Relaxed point defects in Al4Ga2O9 (C2/m)

Each is one defect in a periodic cell, named by the atoms that it adds and removes. Nearby atoms may have rearranged, and its site needn't be the most stable one. Unless it was free, the lattice is the bulk crystal's, which may come from another functional.

One O vacancy (Al32Ga16O71), relaxed in HSE06:
119
Lattice="-1.3768 8.8197 5.5176 -2.7536 0 11.0353 10.563 0 5.4701" pbc="T T T"
O 1.28 0 3.136
O 1.332 2.953 3.101
Al 3.112 0 3.73
Al 3.154 2.948 3.741
O 4.968 0 3.975
O -1.001 1.422 4.095
Al -0.011 0 4.389
Ga 5.963 1.48 4.364
Ga -0.005 2.932 4.39
Ga 0.012 5.881 4.393
O 8.814 0 4.882
O 2.835 1.477 4.859
O 2.841 4.418 4.906
O 0.402 0 6.106
O 6.38 1.484 6.135
O 0.427 2.936 6.158
O 0.412 5.879 6.164
Al 9.221 0 6.606
Ga 3.248 1.505 6.629
Al 3.242 4.492 6.626
O 4.26 0 6.929
O -1.729 1.434 6.942
O 10.197 1.423 6.905
O 4.218 3.038 6.926
O 4.205 5.944 6.926
O -1.712 4.407 6.961
Al 6.079 0 7.247
Al 6.046 2.97 7.237
Al 0.106 1.463 7.262
Al 0.123 4.41 7.278
Al 0.109 7.359 7.266
O 7.91 0 7.858
O 1.905 1.464 7.917
O 7.857 2.957 7.896
O 1.951 4.423 7.891
O 1.896 7.356 7.93
O -0.089 0 8.637
O 5.925 1.462 8.588
O -0.036 2.952 8.611
O 5.876 4.43 8.625
O -0.045 5.866 8.618
O 5.934 7.406 8.579
Al 7.733 1.46 9.242
Al 7.705 4.413 9.238
Al 1.729 0 9.264
Al 1.771 2.945 9.286
Al 1.778 5.871 9.258
Al 7.767 7.352 9.266
O 3.556 0 9.59
O -2.351 1.424 9.616
O 3.612 2.985 9.587
O 9.526 4.412 9.555
O 3.617 5.826 9.593
O -2.378 7.398 9.613
Al -1.366 0 9.916
Ga 4.582 1.474 9.874
Ga -1.365 2.938 9.911
Al 4.586 4.404 9.893
Ga -1.382 5.888 9.908
Ga 4.586 7.34 9.881
O 7.415 0 10.403
O 1.439 1.474 10.374
O 7.383 2.931 10.353
O 1.464 4.402 10.424
O 7.394 5.892 10.356
O 1.459 7.343 10.376
O -0.975 0 11.633
O 4.988 4.38 11.613
O 4.959 1.426 11.665
O -0.964 2.94 11.681
O -0.95 5.884 11.675
O 5.004 7.336 11.652
Al 7.893 0 12.103
Ga 7.828 2.932 12.123
Al 1.865 4.327 12.144
Ga 7.835 5.889 12.129
Ga 1.871 7.315 12.146
Ga 1.935 1.236 12.159
O 2.828 2.875 12.444
O 2.841 5.782 12.443
O 8.82 7.397 12.423
O -3.089 4.413 12.478
O -3.106 7.386 12.46
Al 4.872 0 12.807
Al -1.268 1.461 12.784
Al 4.65 2.931 12.765
Al -1.254 4.41 12.796
Al 4.669 5.85 12.755
Al -1.271 7.357 12.779
O 6.608 0 13.383
O 0.519 1.464 13.447
O 6.479 2.924 13.414
O 0.574 4.397 13.409
O 6.481 5.862 13.414
O 0.528 7.356 13.435
O 4.557 1.414 14.097
O 4.5 4.389 14.143
O -1.413 5.868 14.128
O 4.548 7.358 14.106
Al 6.39 1.467 14.784
Al 6.328 4.407 14.756
Al 0.394 5.875 14.804
Al 6.356 7.359 14.76
O 2.24 2.993 15.11
O 8.149 4.407 15.073
O 2.235 5.834 15.105
O -3.728 7.396 15.133
Al 3.21 4.415 15.411
Ga 3.205 7.346 15.392
O 6.017 2.928 15.873
O 6.007 5.889 15.871
O 0.062 7.346 15.892
O 3.611 4.44 17.13
O 3.582 7.394 17.183
Ga 6.458 2.931 17.647
Ga 6.451 5.888 17.641
Ga 0.558 7.584 17.677
Al 3.274 5.889 18.283
O 5.103 5.895 18.932
